Relaxed point defects in Al2SiZnGaN5 (P21)

Each is one defect in a periodic cell, named by the atoms that it adds and removes. Nearby atoms may have rearranged, and its site needn't be the most stable one. Unless it was free, the lattice is the bulk crystal's, which may come from another functional.

Hf in place of one Al atom (Al31Ga16HfN80Si16Zn16, charge -1), loosely relaxed in r2SCAN:
160
Lattice="6.2576 -10.0953 0.0003 6.2576 10.0953 0.0003 -1.5634 0 13.3531" pbc="T T T"
Al 6.255 -7.577 0.89
N 6.427 -5.685 0.883
Al 3.135 -2.524 0.909
Al 6.252 -2.527 0.909
Al 9.391 -2.525 0.903
N 2.958 -0.637 0.885
N 6.435 -0.64 0.886
N 9.217 -0.635 0.863
Al 3.129 2.526 0.943
Al 6.283 2.534 0.936
Al 9.391 2.523 0.882
N 2.957 4.418 0.89
N 6.437 4.427 0.891
N 9.215 4.415 0.876
Al 6.255 7.573 0.902
N 6.431 9.465 0.867
N 7.821 -3.291 1.609
N 1.552 1.754 1.617
N 7.846 1.754 1.615
N 7.824 6.811 1.612
Zn 4.69 -5.042 1.75
Si 7.819 -5.04 1.715
Si 1.563 0.007 1.714
Si 7.832 0.006 1.711
Zn 10.948 0.009 1.742
Si 7.83 5.063 1.718
Zn 4.697 0.014 1.753
Zn 4.694 5.06 1.752
N 4.693 -2.993 1.896
N 4.719 2.065 1.877
N 10.941 2.062 1.864
N 4.694 7.111 1.889
N 7.82 -5.529 3.399
N 1.557 -0.488 3.399
N 7.831 -0.481 3.394
N 7.829 4.574 3.402
Si 4.665 -7.551 3.541
Zn 1.555 -2.521 3.506
Zn 7.811 -2.511 3.499
Zn 1.549 2.522 3.506
Si 4.712 2.541 3.549
Zn 7.834 2.535 3.487
N 4.673 -5.81 3.609
Si 4.694 -2.509 3.576
N 4.695 -0.771 3.612
N 10.938 -0.756 3.599
N 4.683 4.284 3.611
Si 4.688 7.602 3.568
N 3.299 1.931 4.326
N 6.065 -8.134 4.38
Ga 3.135 -5.033 4.443
Ga 6.241 -5.048 4.414
N 3.275 -3.085 4.431
N 6.103 -3.103 4.429
N 9.528 -3.062 4.422
Ga -0.022 0.016 4.416
Ga 3.138 -0.004 4.42
Ga 6.253 0.014 4.411
Ga 9.394 0.008 4.443
N 6.131 1.967 4.403
N 9.524 1.964 4.423
Ga 3.135 5.092 4.408
Ga 6.24 5.052 4.411
N 6.095 6.993 4.421
Al 6.127 -7.57 6.175
Al 3.144 -2.521 6.223
Al 6.244 -2.53 6.222
Al 9.396 -2.517 6.23
N -0.049 -0.688 6.22
N 6.303 -0.659 6.227
Al 6.298 2.524 6.201
Al 9.391 2.539 6.219
Al 6.215 7.548 6.217
N 3.115 -5.661 6.309
N 6.261 -5.67 6.257
N 3.122 -0.622 6.304
N 9.373 -0.623 6.308
N 6.26 4.428 6.255
N 3.099 4.568 6.287
Hf 3.069 2.499 6.423
N 1.312 1.696 6.867
N 1.568 -3.146 7.048
N 7.855 1.902 7.044
N 4.629 -8.19 7.106
Al 4.707 -5.034 7.148
N 4.677 -3.14 7.113
N 7.819 -3.122 7.067
Al 1.479 -0.098 7.108
Al 4.762 -0.069 7.131
Al 7.807 0.009 7.136
Al 10.961 0.012 7.132
N 4.876 1.763 7.07
Al 7.799 5.055 7.145
N 4.673 6.965 7.124
Al 7.778 -5.004 7.186
Al 4.712 5.085 7.168
Ga 4.764 -7.559 8.945
N 4.847 -5.598 8.939
Ga 1.558 -2.528 8.936
Ga 7.803 -2.499 8.942
N 1.431 -0.597 8.918
N 4.843 -0.59 8.932
N 7.669 -0.544 8.933
N 11.121 -0.535 8.932
Ga 7.786 2.525 8.923
Ga 1.83 2.608 8.87
Ga 4.509 2.558 8.895
N 4.852 4.519 8.95
N 7.677 4.487 8.934
N 7.664 -5.518 8.979
Ga 4.697 -2.516 8.963
Ga 4.713 7.607 8.958
N 0.119 1.8 9.686
N 6.209 1.786 9.715
Si 6.253 -5.002 9.811
N 6.248 -3.258 9.774
Si 6.24 0.049 9.777
Si 0.044 0.061 9.763
Si 6.262 5.07 9.795
N 6.268 6.815 9.758
Zn 3.132 -5.058 9.866
Zn 3.131 -0.019 9.877
Zn 9.394 0.022 9.854
N 9.399 2.06 9.95
Zn 3.138 5.059 9.882
N 3.122 -3.017 9.979
N 9.387 -2.981 9.97
N 3.172 1.925 10.183
N 6.254 -5.507 11.487
N 0.018 -0.44 11.454
N 6.253 -0.447 11.466
N 6.262 4.585 11.476
Zn 6.312 -7.571 11.564
Zn 6.255 -2.498 11.623
Zn 6.236 2.522 11.575
Si 9.394 2.532 11.637
Zn 6.269 7.597 11.607
Si 3.128 -2.525 11.666
Si 9.389 -2.507 11.653
N 3.131 -5.815 11.763
N 3.134 -0.786 11.788
N 9.393 -0.758 11.755
Si 3.149 2.511 11.759
N 3.137 4.274 11.795
Al 7.817 0.006 12.444
Al 10.969 0.008 12.443
N 4.54 -8.198 12.467
Al 4.701 -5.057 12.465
Al 7.819 -5.054 12.465
N 1.733 -3.164 12.498
N 4.523 -3.167 12.498
N 7.997 -3.155 12.49
Al 1.569 0.007 12.467
Al 4.701 0.007 12.469
N 7.996 1.894 12.47
Al 4.707 5.047 12.466
Al 7.816 5.042 12.457
N 4.529 6.944 12.485
N 1.73 1.891 12.56
N 4.563 1.892 12.566

Hf in place of one Al atom (Al31Ga16HfN80Si16Zn16, atomic moments summing to 0.6 μB), loosely relaxed in r2SCAN:
160
Lattice="6.2576 -10.0953 0.0003 6.2576 10.0953 0.0003 -1.5634 0 13.3531" pbc="T T T"
Al 6.253 -7.581 0.89
N 6.428 -5.69 0.872
Al 3.137 -2.532 0.901
Al 6.253 -2.533 0.898
Al 9.393 -2.532 0.896
N 2.96 -0.642 0.873
N 6.435 -0.644 0.872
N 9.218 -0.642 0.861
Al 3.136 2.517 0.908
Al 6.274 2.521 0.897
Al 9.396 2.516 0.89
N 2.959 4.409 0.87
N 6.436 4.413 0.871
N 9.218 4.407 0.869
Al 6.254 7.564 0.894
N 6.431 9.456 0.866
N 7.823 -3.297 1.599
N 1.561 1.75 1.6
N 7.835 1.75 1.598
N 7.824 6.801 1.6
Zn 4.691 -5.048 1.745
Si 7.822 -5.046 1.7
Si 1.565 0 1.702
Zn 4.699 0.004 1.74
Si 7.83 0.002 1.701
Zn 10.948 0.003 1.738
Zn 4.697 5.053 1.735
Si 7.829 5.053 1.705
N 4.695 -2.997 1.889
N 4.717 2.058 1.862
N 10.95 2.056 1.879
N 4.695 7.104 1.884
N 7.823 -5.532 3.387
N 1.56 -0.488 3.391
N 7.83 -0.479 3.387
N 7.828 4.57 3.393
Zn 1.557 -2.527 3.489
Zn 7.814 -2.511 3.484
Zn 1.543 2.527 3.476
Si 4.718 2.543 3.531
Zn 7.834 2.53 3.477
Si 4.68 -7.551 3.556
N 4.68 -5.811 3.609
Si 4.697 -2.51 3.568
N 4.698 -0.77 3.605
N 10.941 -0.756 3.599
N 4.685 4.283 3.602
Si 4.693 7.601 3.561
N 3.296 1.932 4.326
N 6.09 -8.134 4.413
Ga 3.136 -5.029 4.431
Ga 6.245 -5.042 4.406
N 3.276 -3.077 4.427
N 6.108 -3.097 4.423
N 9.531 -3.06 4.415
Ga -0.019 0.012 4.406
Ga 3.139 -0.017 4.403
Ga 6.256 0.014 4.403
Ga 9.395 0.01 4.433
N 6.121 1.966 4.408
N 9.53 1.963 4.422
Ga 3.138 5.101 4.387
Ga 6.244 5.058 4.403
N 6.1 7.002 4.418
Al 6.142 -7.561 6.207
Al 3.143 -2.507 6.217
Al 6.244 -2.519 6.213
Al 9.4 -2.512 6.22
N -0.027 -0.653 6.227
N 6.296 -0.642 6.227
Al 6.302 2.534 6.201
Al 9.394 2.542 6.213
N 6.264 4.432 6.246
Al 6.224 7.568 6.212
N 3.116 -5.657 6.3
N 6.264 -5.665 6.25
N 3.116 -0.588 6.305
N 9.375 -0.62 6.3
N 3.104 4.563 6.28
Hf 3.097 2.507 6.357
N 1.57 -3.134 7.043
N 1.353 1.778 7.043
N 7.854 1.903 7.044
N 4.634 -8.19 7.11
Al 4.703 -5.027 7.136
N 4.677 -3.129 7.104
N 7.823 -3.12 7.055
Al 1.486 -0.073 7.139
Al 4.762 -0.058 7.137
Al 7.811 0.01 7.131
Al 10.957 0.012 7.131
N 4.856 1.8 7.115
Al 7.804 5.064 7.135
N 4.679 6.97 7.112
Al 7.776 -4.996 7.162
Al 4.723 5.092 7.153
Ga 4.724 -7.561 8.947
N 4.844 -5.605 8.925
N 7.664 -5.573 8.942
Ga 1.558 -2.527 8.932
Ga 7.811 -2.501 8.93
N 1.42 -0.59 8.933
N 4.848 -0.584 8.933
N 7.674 -0.551 8.925
N 11.11 -0.549 8.927
Ga 7.804 2.531 8.918
Ga 1.651 2.567 8.91
Ga 4.632 2.554 8.934
N 4.855 4.504 8.933
N 7.679 4.487 8.923
Ga 4.703 -2.52 8.956
Ga 4.709 7.597 8.951
N 0.049 1.778 9.729
N 6.242 1.773 9.732
N 6.266 6.809 9.747
Si 6.252 -5.017 9.792
N 6.261 -3.277 9.752
Si 0.016 0.036 9.778
Si 6.255 0.033 9.779
Si 6.268 5.069 9.786
Zn 3.133 -5.055 9.862
Zn 3.133 -0.017 9.866
Zn 9.392 0.012 9.857
Zn 3.135 5.051 9.859
N 3.126 -3.017 9.966
N 9.385 -2.999 9.958
N 3.14 1.98 10.045
N 9.387 2.049 9.954
N 6.255 -5.515 11.468
N 0.007 -0.462 11.46
N 6.259 -0.464 11.46
N 6.264 4.577 11.464
Zn 6.272 -7.573 11.595
Zn 6.26 -2.518 11.61
Si 9.388 -2.519 11.644
Zn 6.258 2.52 11.594
Si 9.388 2.526 11.641
Zn 6.264 7.578 11.605
Si 3.129 -2.527 11.653
N 9.39 -0.771 11.749
Si 3.136 2.513 11.688
N 3.131 -5.821 11.754
N 3.133 -0.783 11.764
N 3.134 4.268 11.76
Al 7.819 -5.059 12.449
Al 7.819 -0.006 12.444
Al 10.961 -0.006 12.446
Al 4.704 5.039 12.449
N 4.527 -8.211 12.474
Al 4.7 -5.059 12.454
N 1.736 -3.167 12.487
N 4.524 -3.169 12.484
N 7.997 -3.165 12.481
Al 1.564 -0.007 12.455
Al 4.703 -0.008 12.454
N 1.733 1.881 12.509
N 4.541 1.881 12.504
N 7.997 1.884 12.477
Al 7.819 5.038 12.452
N 4.525 6.932 12.478

Hf in place of one Al atom (Al31Ga16HfN80Si16Zn16, charge +1), relaxed in HSE06:
160
Lattice="6.2576 -10.0953 0.0003 6.2576 10.0953 0.0003 -1.5634 0 13.3531" pbc="T T T"
Hf 6.245 -7.619 0.904
N 6.437 -5.595 0.86
Al 3.145 -2.547 0.897
Al 6.256 -2.53 0.901
Al 9.399 -2.521 0.897
N 2.974 -0.663 0.859
N 6.428 -0.642 0.868
N 9.204 -0.634 0.86
Al 3.207 2.528 0.905
Al 6.249 2.52 0.898
Al 9.324 2.517 0.897
N 2.953 4.412 0.867
N 6.429 4.413 0.868
N 9.206 4.408 0.864
Al 6.254 7.574 0.901
N 6.439 9.509 0.869
N 7.838 -3.271 1.608
N 7.795 1.744 1.604
N 7.822 6.805 1.596
Si 7.853 -5 1.72
Si 1.615 -0.044 1.726
Si 7.813 -0.001 1.709
N 1.687 1.709 1.656
Si 7.815 5.056 1.707
Zn 4.65 -5.022 1.773
Zn 10.913 -0.056 1.771
Zn 4.702 -0.005 1.755
Zn 4.7 5.06 1.756
N 4.698 -2.992 1.899
N 4.718 2.057 1.906
N 4.698 7.122 1.896
N 10.824 2.018 1.962
N 7.818 -5.523 3.388
N 1.572 -0.492 3.405
N 7.823 -0.471 3.396
N 7.821 4.575 3.392
Zn 1.561 -2.537 3.506
Zn 7.818 -2.508 3.509
Zn 7.805 2.528 3.502
Si 4.641 -7.555 3.634
N 4.674 -5.819 3.623
Si 4.691 -2.503 3.583
N 4.685 -0.765 3.62
N 10.934 -0.766 3.635
Zn 1.586 2.536 3.558
Si 4.697 2.546 3.585
N 4.678 4.286 3.618
Si 4.688 7.589 3.587
N 6.092 -8.141 4.418
Ga 3.124 -5.036 4.448
Ga 6.237 -5.031 4.415
N 3.279 -3.094 4.431
N 6.103 -3.092 4.43
N 9.531 -3.093 4.431
Ga -0.014 0.002 4.415
Ga 3.143 0.004 4.447
Ga 6.243 0.014 4.415
N 3.287 1.952 4.438
N 6.1 1.958 4.438
Ga 3.137 5.06 4.445
Ga 6.241 5.058 4.415
N 6.1 7.002 4.432
Ga 9.381 0.007 4.453
N 9.501 1.954 4.468
Al 6.232 -7.56 6.225
N 6.268 -5.665 6.24
Al 3.149 -2.511 6.223
Al 6.234 -2.51 6.226
Al 9.403 -2.513 6.224
N 0.011 -0.615 6.243
N 6.268 -0.616 6.243
Al 3.152 2.536 6.227
Al 6.23 2.538 6.228
Al 9.389 2.538 6.244
N 6.268 4.434 6.244
Al 6.234 7.584 6.227
N 3.114 -5.661 6.311
N 3.12 -0.616 6.307
N 9.371 -0.618 6.313
N 3.116 4.432 6.305
N 1.574 -3.137 7.045
N 7.83 -3.141 7.047
N 1.573 1.907 7.038
N 4.677 -8.188 7.106
Al 4.713 -5.033 7.13
Al 7.8 -5.035 7.131
N 4.68 -3.139 7.111
Al 1.546 0.01 7.129
Al 4.715 0.013 7.133
Al 7.796 0.01 7.136
Al 10.969 0.011 7.131
N 4.677 1.909 7.115
N 7.818 1.906 7.052
Al 4.713 5.063 7.132
Al 7.797 5.065 7.135
N 4.677 6.957 7.111
Ga 4.705 -7.562 8.932
N 4.848 -5.618 8.924
N 7.674 -5.618 8.92
Ga 1.559 -2.515 8.911
Ga 4.707 -2.511 8.942
Ga 7.814 -2.516 8.913
N 1.421 -0.571 8.916
N 4.848 -0.568 8.924
N 7.669 -0.571 8.923
N 11.106 -0.569 8.925
Ga 1.561 2.533 8.902
Ga 4.702 2.536 8.944
Ga 7.793 2.537 8.901
N 4.846 4.48 8.924
N 7.671 4.481 8.923
Ga 4.705 7.58 8.943
N 6.267 -3.29 9.732
N 0.012 1.754 9.714
N 6.261 1.76 9.736
N 6.268 6.807 9.729
Zn 3.129 -5.041 9.842
Si 6.263 -5.027 9.765
Si 0.01 0.014 9.761
Si 6.259 0.021 9.772
Zn 9.383 -0.002 9.842
Si 6.258 5.069 9.77
Zn 3.133 0.004 9.851
N 9.364 2.048 9.921
Zn 3.131 5.048 9.853
N 3.127 -3.001 9.956
N 9.382 -3.004 9.957
N 3.121 2.049 9.957
N 0.021 -0.48 11.443
Zn 6.31 -7.565 11.548
N 6.261 -5.515 11.452
N 6.259 -0.461 11.455
N 6.259 4.582 11.454
Si 3.131 -2.515 11.638
Zn 6.27 -2.514 11.592
Si 9.382 -2.529 11.64
Si 3.134 2.527 11.64
Zn 6.251 2.524 11.594
Si 9.359 2.523 11.587
Zn 6.275 7.554 11.594
N 3.133 -0.771 11.748
N 9.38 -0.782 11.746
N 3.139 -5.833 11.758
N 3.131 4.274 11.756
N 4.526 -8.261 12.352
Al 7.821 -5.05 12.446
Al 4.703 -5.012 12.407
Al 10.971 -0.068 12.4
Al 1.569 -0.014 12.445
Al 4.702 -0.009 12.45
Al 7.814 -0.01 12.443
Al 4.702 5.045 12.45
Al 7.816 5.038 12.442
N 1.75 -3.171 12.482
N 7.996 -3.163 12.486
N 4.527 -3.144 12.474
N 1.743 1.885 12.491
N 4.519 1.886 12.482
N 8.007 1.888 12.485
N 4.524 6.945 12.484

Hf in place of one Al atom (Al31Ga16HfN80Si16Zn16, atomic moments summing to 0.6 μB), loosely relaxed in HSE06:
160
Lattice="6.2576 -10.0953 0.0003 6.2576 10.0953 0.0003 -1.5634 0 13.3531" pbc="T T T"
N 6.423 -5.614 0.876
Al 3.149 -2.557 0.896
Al 6.256 -2.553 0.9
Al 9.391 -2.531 0.9
N 2.978 -0.682 0.855
N 6.425 -0.654 0.868
N 9.196 -0.645 0.859
Al 3.212 2.536 0.9
Al 6.253 2.524 0.894
Al 9.323 2.528 0.896
N 2.959 4.418 0.87
N 6.424 4.419 0.868
N 9.194 4.419 0.861
Al 6.253 7.602 0.899
N 6.44 9.547 0.864
Hf 6.171 -7.771 0.951
N 7.838 -3.284 1.612
N 7.788 1.742 1.595
N 7.813 6.814 1.595
Si 7.823 -5.034 1.713
Si 1.632 -0.02 1.729
Zn 4.698 -0.003 1.749
Si 7.809 -0.003 1.704
N 1.771 1.699 1.66
Si 7.811 5.065 1.705
Zn 4.676 -5.058 1.756
Zn 10.899 -0.048 1.779
Zn 4.692 5.065 1.754
N 4.695 -3.002 1.902
N 4.737 2.061 1.901
N 4.702 7.13 1.896
N 10.735 2.001 2.01
N 7.822 -5.519 3.4
N 1.571 -0.5 3.407
N 7.821 -0.472 3.395
N 7.817 4.577 3.39
Zn 1.559 -2.533 3.504
Zn 7.816 -2.517 3.499
Zn 1.578 2.539 3.507
Zn 7.807 2.524 3.496
Si 4.621 -7.554 3.645
N 4.664 -5.817 3.636
Si 4.69 -2.507 3.578
N 4.683 -0.766 3.619
N 10.929 -0.769 3.644
Si 4.696 2.546 3.578
N 4.677 4.287 3.619
Si 4.686 7.591 3.588
N 6.085 -8.135 4.418
Ga 3.122 -5.032 4.446
Ga 6.236 -5.037 4.409
N 3.276 -3.09 4.433
N 6.1 -3.092 4.432
N 9.532 -3.092 4.435
Ga -0.015 0.014 4.401
Ga 3.139 0.01 4.44
Ga 6.241 0.014 4.411
N 3.286 1.956 4.435
N 6.099 1.959 4.438
Ga 3.131 5.06 4.441
Ga 6.238 5.059 4.412
N 6.098 7.002 4.434
Ga 9.377 0.013 4.454
N 9.486 1.958 4.497
Al 6.232 -7.555 6.22
N 6.267 -5.66 6.243
Al 3.148 -2.507 6.22
Al 6.234 -2.509 6.223
Al 9.403 -2.509 6.223
N 0.01 -0.608 6.239
N 6.268 -0.614 6.243
Al 3.152 2.54 6.218
Al 6.23 2.54 6.225
N 6.267 4.437 6.245
Al 6.233 7.591 6.223
N 3.11 -5.654 6.318
N 3.121 -0.611 6.305
N 9.369 -0.615 6.317
Al 9.385 2.545 6.26
N 3.117 4.436 6.307
N 1.572 -3.131 7.044
N 7.83 -3.138 7.048
N 1.576 1.912 7.033
N 4.678 -8.181 7.11
Al 4.713 -5.03 7.132
Al 7.799 -5.033 7.132
N 4.679 -3.135 7.11
Al 1.545 0.015 7.125
Al 4.714 0.017 7.131
Al 7.795 0.014 7.139
Al 10.97 0.018 7.13
N 4.677 1.912 7.113
N 7.812 1.91 7.06
Al 4.712 5.066 7.131
Al 7.795 5.071 7.136
N 4.678 6.961 7.111
Ga 4.707 -7.562 8.944
N 4.851 -5.615 8.922
N 7.674 -5.614 8.92
Ga 1.56 -2.512 8.912
Ga 4.708 -2.509 8.942
Ga 7.815 -2.514 8.915
N 1.425 -0.568 8.91
N 4.851 -0.565 8.923
N 7.67 -0.57 8.924
N 11.109 -0.566 8.922
Ga 1.565 2.536 8.9
Ga 4.705 2.538 8.943
Ga 7.794 2.544 8.908
N 4.847 4.483 8.922
N 7.667 4.489 8.92
Ga 4.705 7.585 8.944
N 6.269 -3.289 9.73
N 0.024 1.752 9.703
N 6.261 1.762 9.737
N 6.268 6.808 9.727
Zn 3.132 -5.04 9.847
Si 6.261 -5.028 9.774
Si 0.016 0.015 9.761
Si 6.261 0.022 9.777
Zn 9.385 0.01 9.846
Si 6.258 5.07 9.773
Zn 3.135 0.004 9.854
N 9.357 2.053 9.916
Zn 3.131 5.047 9.855
N 3.128 -2.997 9.952
N 9.383 -3.006 9.957
N 3.127 2.051 9.953
N 0.034 -0.492 11.436
N 6.262 -5.513 11.455
N 6.264 -0.462 11.457
N 6.258 4.584 11.454
Zn 6.304 -7.564 11.558
Si 3.137 -2.52 11.639
Zn 6.265 -2.523 11.599
Si 9.381 -2.528 11.642
Si 3.138 2.528 11.638
Zn 6.268 2.523 11.599
Si 9.395 2.528 11.598
Zn 6.28 7.555 11.596
N 3.136 -5.824 11.736
N 3.139 -0.773 11.745
N 9.379 -0.787 11.742
N 3.133 4.277 11.755
N 4.56 -8.281 12.279
Al 10.973 -0.05 12.378
Al 1.573 -0.016 12.449
Al 7.823 -0.007 12.449
Al 7.825 5.033 12.44
Al 4.696 -5.054 12.453
Al 7.815 -5.054 12.451
N 1.753 -3.176 12.478
N 4.529 -3.155 12.469
N 7.998 -3.167 12.485
Al 4.706 -0.013 12.452
N 1.755 1.883 12.482
N 4.529 1.887 12.476
N 8.024 1.887 12.488
Al 4.703 5.049 12.451
N 4.526 6.949 12.485

Hf in place of one Al atom (Al31Ga16HfN80Si16Zn16, charge -1), relaxed in HSE06:
160
Lattice="6.2576 -10.0953 0.0003 6.2576 10.0953 0.0003 -1.5634 0 13.3531" pbc="T T T"
Hf 6.407 -7.63 0.731
Al 3.089 2.549 0.794
N 6.403 -5.521 0.939
Al 3.154 -2.571 0.891
Al 6.259 -2.554 0.891
Al 9.413 -2.513 0.899
N 2.977 -0.699 0.86
N 6.431 -0.649 0.866
N 9.216 -0.625 0.861
Al 6.231 2.511 0.888
Al 9.341 2.508 0.897
N 6.432 4.408 0.87
N 9.206 4.405 0.865
N 2.98 4.467 0.89
Al 6.259 7.549 0.904
N 6.451 9.447 0.886
N 7.852 -3.242 1.623
N 7.782 1.747 1.606
N 7.829 6.786 1.596
Si 7.846 -4.981 1.723
Si 1.618 -0.082 1.738
Zn 4.687 0.019 1.735
Si 7.817 0.003 1.701
N 1.702 1.64 1.715
Si 7.822 5.042 1.704
Zn 4.661 -5.04 1.782
Zn 10.943 0.023 1.751
Zn 4.7 5.058 1.757
N 4.695 -2.982 1.901
N 4.671 2.08 1.871
N 10.824 2.068 1.944
N 4.711 7.124 1.901
N 7.833 -5.508 3.402
N 1.574 -0.526 3.426
N 7.83 -0.46 3.396
N 7.825 4.575 3.397
Zn 1.565 -2.55 3.502
Zn 7.826 -2.495 3.506
Zn 1.569 2.543 3.532
Zn 7.818 2.523 3.493
Si 4.647 -7.544 3.593
N 4.672 -5.806 3.647
Si 4.692 -2.493 3.572
N 4.683 -0.753 3.616
N 10.943 -0.753 3.626
Si 4.679 2.549 3.551
N 4.685 4.289 3.624
Si 4.699 7.604 3.579
N 6.086 -8.129 4.431
Ga 3.131 -5.03 4.449
Ga 6.243 -5.022 4.402
N 3.284 -3.086 4.432
N 6.106 -3.076 4.425
N 9.546 -3.076 4.431
Ga -0.01 0.021 4.411
Ga 3.139 0.016 4.441
Ga 6.244 0.027 4.399
Ga 9.396 0.027 4.443
N 3.279 1.962 4.438
N 6.09 1.968 4.416
Ga 3.145 5.073 4.435
Ga 6.244 5.063 4.409
N 6.103 7.008 4.438
N 9.514 1.967 4.477
Al 6.233 -7.544 6.23
N 6.274 -5.647 6.237
Al 3.148 -2.499 6.216
Al 6.241 -2.498 6.215
Al 9.415 -2.496 6.217
N 0.013 -0.599 6.25
N 6.272 -0.602 6.233
Al 3.144 2.546 6.223
Al 9.405 2.548 6.249
Al 6.232 2.551 6.203
N 6.276 4.448 6.243
Al 6.241 7.601 6.226
N 3.118 -5.651 6.316
N 3.118 -0.603 6.309
N 9.384 -0.602 6.311
N 3.13 4.442 6.298
N 1.577 -3.123 7.049
N 7.842 -3.128 7.026
N 7.818 1.918 7.031
N 4.688 -8.166 7.138
Al 4.718 -5.022 7.128
Al 7.814 -5.026 7.116
N 4.681 -3.126 7.092
Al 1.546 0.029 7.142
Al 4.716 0.029 7.121
Al 7.803 0.025 7.123
Al 10.977 0.034 7.145
N 1.569 1.924 7.061
N 4.683 1.922 7.092
Al 4.719 5.076 7.128
Al 7.806 5.076 7.137
N 4.686 6.973 7.112
N 4.867 -5.597 8.918
N 7.691 -5.6 8.894
Ga 1.565 -2.496 8.921
Ga 4.702 -2.491 8.922
Ga 7.833 -2.492 8.891
N 4.845 -0.552 8.908
N 7.677 -0.554 8.906
N 11.117 -0.55 8.937
N 1.416 -0.547 8.931
Ga 4.709 2.541 8.922
Ga 7.793 2.544 8.885
N 4.861 4.486 8.913
N 7.683 4.491 8.921
Ga 4.715 7.597 8.949
Ga 4.727 -7.546 8.99
Ga 1.54 2.547 8.952
Si 6.291 -4.976 9.738
N 6.276 -3.239 9.668
N 6.262 1.758 9.707
N 6.276 6.809 9.72
Si 0.01 0.043 9.809
Si 6.262 0.019 9.765
N 0.013 1.787 9.824
Si 6.27 5.073 9.768
Zn 3.154 -5.061 9.869
N 3.135 -3.013 9.945
N 9.389 -3.024 9.938
Zn 3.138 0.011 9.862
Zn 9.388 0.007 9.853
N 3.147 2.055 9.935
N 9.341 2.05 9.903
Zn 3.138 5.033 9.853
N 6.334 -5.368 11.392
N 6.261 -0.483 11.438
N 6.272 4.593 11.447
N 0.023 -0.52 11.461
Zn 6.273 -2.554 11.577
Si 9.372 -2.56 11.628
Si 3.158 -2.548 11.638
Si 3.181 2.5 11.63
Zn 6.243 2.537 11.568
Si 9.304 2.461 11.597
Zn 6.291 7.53 11.598
N 3.154 -0.807 11.738
N 9.347 -0.839 11.716
Zn 6.304 -7.45 11.825
N 3.165 -5.883 11.771
N 3.151 4.256 11.754
N 4.269 -8.502 12.386
Al 4.782 -5.104 12.442
Al 10.938 -0.163 12.411
Al 1.587 -0.047 12.446
Al 4.713 -0.019 12.443
Al 7.814 -0.013 12.437
Al 7.846 5.008 12.447
Al 7.835 -5.05 12.451
N 1.767 -3.199 12.475
N 4.542 -3.187 12.469
N 8.005 -3.169 12.495
N 1.885 1.784 12.467
N 4.578 1.882 12.463
N 7.903 1.891 12.461
Al 4.713 5.032 12.45
N 4.526 6.928 12.476
